Relaxed crystal structures

Ba2Sn (Pnma), relaxed in PBE:
{"group": "Pnma", "cell": {"a": 8.803, "b": 5.678, "c": 10.702}, "sites": [["Ba", "4c", 0.0215, 0.25, 0.6781], ["Ba", "4c", 0.1534, 0.25, 0.0783], ["Sn", "4c", 0.248, 0.25, 0.3957]]}

BaSnPo2 (R-3m), relaxed in PBE:
{"group": "R-3m", "cell": {"a": 4.867, "c": 24.11}, "sites": [["Ba", "3a", 0, 0, 0], ["Sn", "3b", 0, 0, 0.5], ["Po", "6c", 0, 0, 0.2421]]}

BaCaSn (P-62m), relaxed in PBE:
{"group": "P-62m", "cell": {"a": 8.687, "c": 5.303}, "sites": [["Ba", "3g", 0.5775, 0, 0.5], ["Ca", "3f", 0.2533, 0, 0], ["Sn", "2c", "1/3", "2/3", 0], ["Sn", "1b", 0, 0, 0.5]]}

Li2BaSn (Pmmn), relaxed in PBE:
{"group": "Pmmn", "origin": 2, "cell": {"a": 4.926, "b": 7.18, "c": 6.461}, "sites": [["Sn", "2a", 0.25, 0.25, 0.196], ["Ba", "2b", 0.25, 0.75, 0.3882], ["Li", "4e", 0.25, 0.5485, 0.9002]]}

Na2BaSn (Pmmn), relaxed in PBE:
{"group": "Pmmn", "origin": 2, "cell": {"a": 5.558, "b": 6.909, "c": 7.593}, "sites": [["Sn", "2a", 0.25, 0.25, 0.2577], ["Ba", "2b", 0.25, 0.75, 0.433], ["Na", "4e", 0.25, 0.5168, 0.894]]}

BaSn2 (P21/m), no spin, relaxed in PBE:
{"group": "P2_1/m", "cell": {"a": 9.542, "b": 7.007, "c": 7.051, "beta": 98.3}, "sites": [["Ba", "2e", 0.4694, 0.25, 0.6982], ["Ba", "2e", 0.8577, 0.25, 0.2073], ["Sn", "2e", 0.4455, 0.25, 0.1966], ["Sn", "2e", 0.1632, 0.25, 0.9503], ["Sn", "4f", 0.2057, 0.0295, 0.3176]]}

BaYbSn (Pnma), relaxed in PBE:
{"group": "Pnma", "cell": {"a": 8.891, "b": 5.271, "c": 9.647}, "sites": [["Ba", "4c", 0.0199, 0.25, 0.68], ["Yb", "4c", 0.1408, 0.25, 0.0702], ["Sn", "4c", 0.2773, 0.25, 0.3889]]}
